Relaxed structures: P-6m2 WN(0001) on P-3m1 Ge2Sb2Te5(0001)

9 cells of WN(0001) on 4 of Ge2Sb2Te5(0001), with [2-1-10] along [11-20]; the film is strained by −0.6% and −0.6% in the plane and +0.6% along its normal. The learned potential PET-MAD placed the film on the substrate, for up to three pairs of terminations. DFT then relaxed up to 6 Å on each side of the interface, with the rest of the substrate held and the rest of the film rigid, and the same atoms of each slab alone.

The interface (16 Ge, 36 N, 16 Sb, 40 Te and 36 W atoms), relaxed in r2SCAN+rVV10:
144
Lattice="8.4865 0 0 -4.2433 7.3495 0 0 0 60.48" pbc="T T F"
Te 2.125 1.227 7.827
Te 6.368 1.227 7.827
Te 0.003 4.902 7.827
Te 4.247 4.902 7.827
Sb 0.006 0.004 9.533
Sb 4.249 0.004 9.533
Sb -2.116 3.679 9.533
Sb 2.127 3.679 9.533
Te 0.002 2.452 11.549
Te 4.245 2.452 11.549
Te -2.12 6.127 11.549
Te 2.124 6.127 11.549
Ge 2.122 1.225 13.209
Ge 6.365 1.225 13.209
Ge 0 4.9 13.209
Ge 4.243 4.9 13.209
Te 0 0 14.927
Te 4.243 0 14.927
Te -2.122 3.675 14.927
Te 2.122 3.675 14.927
Ge 0 2.45 16.646
Ge 4.243 2.45 16.646
Ge -2.122 6.125 16.646
Ge 2.122 6.125 16.646
Te 2.122 1.225 18.305
Te 6.365 1.225 18.305
Te 0 4.9 18.305
Te 4.243 4.9 18.305
Sb 0 0 20.335
Sb 4.243 0 20.335
Sb -2.122 3.675 20.335
Sb 2.122 3.675 20.335
Te 0 2.45 22.037
Te 4.243 2.45 22.037
Te -2.122 6.125 22.037
Te 2.122 6.125 22.037
Te 2.122 1.225 25.148
Te 6.365 1.225 25.148
Te 0 4.9 25.148
Te 4.243 4.9 25.148
Sb 0 0 26.85
Sb 4.243 0 26.85
Sb -2.122 3.675 26.85
Sb 2.122 3.675 26.85
Te 0 2.45 28.88
Te 4.243 2.45 28.88
Te -2.122 6.125 28.88
Te 2.122 6.125 28.88
Ge 2.122 1.225 30.539
Ge 6.365 1.225 30.539
Ge 0 4.9 30.539
Ge 4.243 4.9 30.539
Te 0 0 32.258
Te 4.243 0 32.258
Te -2.122 3.675 32.258
Te 2.122 3.675 32.258
Ge 0 2.45 33.976
Ge 4.243 2.45 33.976
Ge -2.122 6.125 33.976
Ge 2.122 6.125 33.976
Te 4.258 4.891 35.383
Te 6.375 1.234 35.573
Te -0.003 4.887 35.573
Te 2.046 1.277 36.096
Sb 6.139 3.81 37.346
Sb 2.864 5.694 37.771
Sb 3.397 2.841 38.323
Sb -2.886 6.664 38.323
Te 6.137 0.8 40.653
Te 0.976 1.9 40.662
Te 4.872 4.55 40.713
Te 0.266 5.333 40.653
W 7.693 1.316 42.82
W 0.599 3.726 42.819
W 1.95 6.239 42.769
W 2.072 1.269 42.929
W 4.816 1.319 42.917
W 3.461 3.785 42.927
W 6.249 3.757 42.94
W -0.842 6.217 42.918
W 4.831 6.156 42.927
N 1.99 4.588 44.31
N 0.624 7.005 44.302
N 3.4 7.03 44.31
N 0.619 2.108 44.382
N 3.435 2.131 44.396
N 6.29 2.102 44.361
N -0.784 4.55 44.361
N 4.834 4.574 44.394
N -2.236 7.008 44.396
W 2.023 6.197 45.734
W 2.021 1.299 45.803
W 4.855 1.305 45.766
W 7.679 1.285 45.76
W 6.267 3.747 45.775
W 0.618 3.755 45.759
W 3.388 3.767 45.791
W -0.811 6.191 45.766
W 4.811 6.23 45.791
N 3.429 2.125 47.225
N 6.252 2.126 47.225
N -0.824 4.571 47.225
N 4.834 4.574 47.218
N -2.235 7.016 47.225
N 0.593 7.023 47.213
N 0.59 2.125 47.252
N 1.995 4.577 47.257
N 3.412 7.032 47.257
W 1.989 1.317 48.661
W 4.818 1.317 48.661
W 7.647 1.317 48.661
W 0.575 3.767 48.661
W 3.404 3.767 48.661
W 6.232 3.767 48.661
W -0.84 6.217 48.661
W 1.989 6.217 48.661
W 4.818 6.217 48.661
N 0.575 2.135 50.038
N 3.404 2.135 50.038
N 6.233 2.135 50.038
N -0.839 4.584 50.038
N 1.989 4.584 50.038
N 4.818 4.584 50.038
N -2.254 7.034 50.038
N 0.575 7.034 50.038
N 3.404 7.034 50.038
W 1.989 1.321 51.573
W 4.818 1.321 51.573
W 7.647 1.321 51.573
W 0.575 3.771 51.573
W 3.404 3.771 51.573
W 6.232 3.771 51.573
W -0.84 6.221 51.573
W 1.989 6.221 51.573
W 4.818 6.221 51.573
N 0.574 2.14 52.709
N 3.403 2.14 52.709
N 6.232 2.14 52.709
N -0.84 4.59 52.709
N 1.989 4.59 52.709
N 4.817 4.59 52.709
N -2.255 7.039 52.709
N 0.574 7.039 52.709
N 3.403 7.039 52.709

The strained slab of P-6m2 WN(0001) alone (36 N and 36 W atoms), relaxed in r2SCAN+rVV10:
72
Lattice="8.4865 0 0 -4.2433 7.3495 0 0 0 23.04" pbc="T T F"
W 2.053 1.279 6.601
W 4.882 1.279 6.601
W 7.711 1.279 6.601
W 0.638 3.729 6.601
W 3.467 3.729 6.601
W 6.296 3.729 6.601
W -0.776 6.179 6.601
W 2.053 6.179 6.601
W 4.882 6.179 6.601
N 0.637 2.097 8.043
N 3.466 2.097 8.043
N 6.295 2.097 8.043
N -0.777 4.547 8.043
N 2.052 4.546 8.043
N 4.88 4.546 8.043
N -2.192 6.996 8.043
N 0.637 6.997 8.043
N 3.466 6.996 8.043
W 2.046 1.284 9.451
W 4.874 1.284 9.451
W 7.703 1.284 9.451
W 0.631 3.734 9.451
W 3.46 3.734 9.451
W 6.289 3.734 9.451
W -0.783 6.184 9.451
W 2.046 6.184 9.451
W 4.874 6.184 9.451
N 0.612 2.111 10.918
N 3.441 2.111 10.918
N 6.269 2.111 10.918
N -0.803 4.561 10.918
N 2.026 4.561 10.918
N 4.855 4.561 10.918
N -2.217 7.011 10.918
N 0.612 7.011 10.918
N 3.441 7.011 10.918
W 2.016 1.3 12.347
W 4.845 1.3 12.347
W 7.674 1.3 12.347
W 0.602 3.75 12.347
W 3.431 3.75 12.347
W 6.26 3.75 12.347
W -0.812 6.2 12.347
W 2.017 6.2 12.347
W 4.845 6.2 12.347
N 0.602 2.118 13.724
N 3.431 2.118 13.724
N 6.26 2.118 13.724
N -0.812 4.568 13.724
N 2.017 4.568 13.724
N 4.846 4.568 13.724
N -2.226 7.017 13.724
N 0.602 7.017 13.724
N 3.431 7.017 13.724
W 2.016 1.304 15.259
W 4.845 1.304 15.259
W 7.674 1.304 15.259
W 0.602 3.754 15.259
W 3.431 3.754 15.259
W 6.26 3.754 15.259
W -0.812 6.204 15.259
W 2.016 6.204 15.259
W 4.845 6.204 15.259
N 0.601 2.123 16.395
N 3.43 2.123 16.395
N 6.259 2.123 16.395
N -0.813 4.573 16.395
N 2.016 4.573 16.395
N 4.845 4.573 16.395
N -2.227 7.023 16.395
N 0.601 7.023 16.395
N 3.43 7.023 16.395

The interface (16 Ge, 36 N, 16 Sb, 40 Te and 36 W atoms), relaxed in r2SCAN+rVV10:
144
Lattice="8.4865 0 0 -4.2433 7.3495 0 0 0 57.6" pbc="T T F"
Te 2.125 1.227 6.859
Te 6.368 1.227 6.859
Te 0.003 4.902 6.859
Te 4.247 4.902 6.859
Sb 0.006 0.004 8.565
Sb 4.249 0.004 8.565
Sb -2.116 3.679 8.565
Sb 2.127 3.679 8.565
Te 0.002 2.452 10.581
Te 4.245 2.452 10.581
Te -2.12 6.127 10.581
Te 2.124 6.127 10.581
Ge 2.122 1.225 12.241
Ge 6.365 1.225 12.241
Ge 0 4.9 12.241
Ge 4.243 4.9 12.241
Te 0 0 13.96
Te 4.243 0 13.96
Te -2.122 3.675 13.96
Te 2.122 3.675 13.96
Ge 0 2.45 15.678
Ge 4.243 2.45 15.678
Ge -2.122 6.125 15.678
Ge 2.122 6.125 15.678
Te 2.122 1.225 17.338
Te 6.365 1.225 17.338
Te 0 4.9 17.338
Te 4.243 4.9 17.338
Sb 0 0 19.367
Sb 4.243 0 19.367
Sb -2.122 3.675 19.367
Sb 2.122 3.675 19.367
Te 0 2.45 21.07
Te 4.243 2.45 21.07
Te -2.122 6.125 21.07
Te 2.122 6.125 21.07
Te 2.122 1.225 24.18
Te 6.365 1.225 24.18
Te 0 4.9 24.18
Te 4.243 4.9 24.18
Sb 0 0 25.883
Sb 4.243 0 25.883
Sb -2.122 3.675 25.883
Sb 2.122 3.675 25.883
Te 0 2.45 27.912
Te 4.243 2.45 27.912
Te -2.122 6.125 27.912
Te 2.122 6.125 27.912
Ge 2.122 1.225 29.571
Ge 6.365 1.225 29.571
Ge 0 4.9 29.571
Ge 4.243 4.9 29.571
Te 0 0 31.29
Te 4.243 0 31.29
Te -2.122 3.675 31.29
Te 2.122 3.675 31.29
Ge 0 2.45 33.009
Ge 4.243 2.45 33.009
Ge -2.122 6.125 33.009
Ge 2.122 6.125 33.009
Te 2.145 1.201 34.633
Te 6.417 1.195 34.621
Te 4.276 4.891 34.633
Te 0.042 4.875 34.748
Sb -4.24 7.348 36.672
Sb -2.103 3.671 36.771
Sb 2.137 3.665 36.777
Sb 0.012 7.334 36.771
Te 0.029 2.456 38.408
Te -2.054 6.084 38.416
Te 2.131 6.096 38.408
Te 4.298 2.418 38.616
N 4.234 2.456 40.918
N 2.813 0.002 40.958
N 5.652 0.003 40.96
N 8.475 0.007 40.962
N 1.397 2.454 40.962
N 7.067 2.454 40.96
N -0.011 4.906 40.952
N 2.817 4.913 40.962
N 5.648 4.913 40.958
W -0.015 1.64 42.139
W 2.804 1.637 42.128
W 5.652 1.637 42.132
W -1.428 4.093 42.125
W 1.397 4.094 42.128
W 4.228 4.103 42.128
W -2.848 6.544 42.138
W -0.015 6.54 42.125
W 2.816 6.543 42.139
N 2.818 0.004 43.622
N 5.648 0.004 43.623
N 8.475 0.007 43.631
N 1.403 2.456 43.625
N 4.236 2.455 43.602
N 7.065 2.457 43.623
N -0.01 4.906 43.619
N 2.818 4.907 43.625
N 5.649 4.908 43.622
W -0.011 1.642 45.021
W 2.823 1.643 45.016
W 5.643 1.642 45.019
W -1.426 4.091 45.018
W 1.404 4.09 45.017
W 4.232 4.084 45.016
W -2.841 6.54 45.02
W -0.012 6.539 45.018
W 2.816 6.538 45.021
N 2.823 0.005 46.45
N 5.652 0.005 46.45
N 8.48 0.005 46.45
N 1.408 2.455 46.45
N 4.237 2.455 46.45
N 7.066 2.455 46.45
N -0.006 4.904 46.45
N 2.823 4.904 46.45
N 5.652 4.904 46.45
W -0.006 1.644 47.903
W 2.823 1.644 47.903
W 5.652 1.644 47.903
W -1.42 4.093 47.903
W 1.409 4.093 47.903
W 4.237 4.093 47.903
W -2.835 6.543 47.903
W -0.006 6.543 47.903
W 2.823 6.543 47.903
N -0.006 0.01 49.287
N 2.823 0.01 49.287
N 5.651 0.01 49.287
N -1.421 2.46 49.287
N 1.408 2.46 49.287
N 4.237 2.46 49.287
N -2.835 4.91 49.287
N -0.006 4.91 49.287
N 2.823 4.91 49.287
W -0.008 1.643 50.718
W 2.821 1.643 50.718
W 5.649 1.643 50.718
W -1.423 4.093 50.718
W 1.406 4.093 50.718
W 4.235 4.093 50.718
W -2.837 6.543 50.718
W -0.008 6.543 50.718
W 2.821 6.543 50.718

The strained slab of P-6m2 WN(0001) alone (36 N and 36 W atoms), relaxed in r2SCAN+rVV10:
72
Lattice="8.4865 0 0 -4.2433 7.3495 0 0 0 23.04" pbc="T T F"
N 2.8 0.014 6.649
N 5.628 0.014 6.649
N 8.457 0.014 6.649
N 1.385 2.464 6.649
N 4.214 2.464 6.649
N 7.043 2.464 6.649
N -0.029 4.914 6.649
N 2.8 4.914 6.649
N 5.628 4.914 6.649
W -0.033 1.65 7.782
W 2.795 1.65 7.782
W 5.624 1.65 7.782
W -1.448 4.1 7.782
W 1.381 4.1 7.782
W 4.21 4.1 7.782
W -2.862 6.55 7.782
W -0.033 6.55 7.782
W 2.795 6.55 7.782
N 2.803 0.012 9.309
N 5.632 0.012 9.309
N 8.461 0.012 9.309
N 1.389 2.461 9.309
N 4.218 2.461 9.309
N 7.046 2.461 9.309
N -0.026 4.911 9.309
N 2.803 4.911 9.309
N 5.632 4.911 9.309
W -0.025 1.644 10.69
W 2.803 1.644 10.69
W 5.632 1.644 10.69
W -1.44 4.094 10.69
W 1.389 4.094 10.69
W 4.218 4.094 10.69
W -2.854 6.544 10.69
W -0.025 6.544 10.69
W 2.803 6.544 10.69
N 2.808 0.008 12.127
N 5.636 0.008 12.127
N 8.465 0.008 12.127
N 1.393 2.458 12.127
N 4.222 2.458 12.127
N 7.051 2.458 12.127
N -0.021 4.908 12.127
N 2.808 4.908 12.127
N 5.636 4.908 12.127
W -0.021 1.647 13.579
W 2.808 1.647 13.579
W 5.636 1.647 13.579
W -1.435 4.097 13.579
W 1.393 4.097 13.579
W 4.222 4.097 13.579
W -2.85 6.547 13.579
W -0.021 6.547 13.579
W 2.808 6.547 13.579
N 2.807 0.013 14.964
N 5.636 0.013 14.964
N 8.465 0.013 14.964
N 1.393 2.463 14.964
N 4.222 2.463 14.964
N 7.051 2.463 14.964
N -0.021 4.913 14.964
N 2.807 4.913 14.964
N 5.636 4.913 14.964
W -0.024 1.646 16.394
W 2.805 1.646 16.394
W 5.634 1.646 16.394
W -1.438 4.096 16.394
W 1.391 4.096 16.394
W 4.22 4.096 16.394
W -2.852 6.546 16.394
W -0.024 6.546 16.394
W 2.805 6.546 16.394
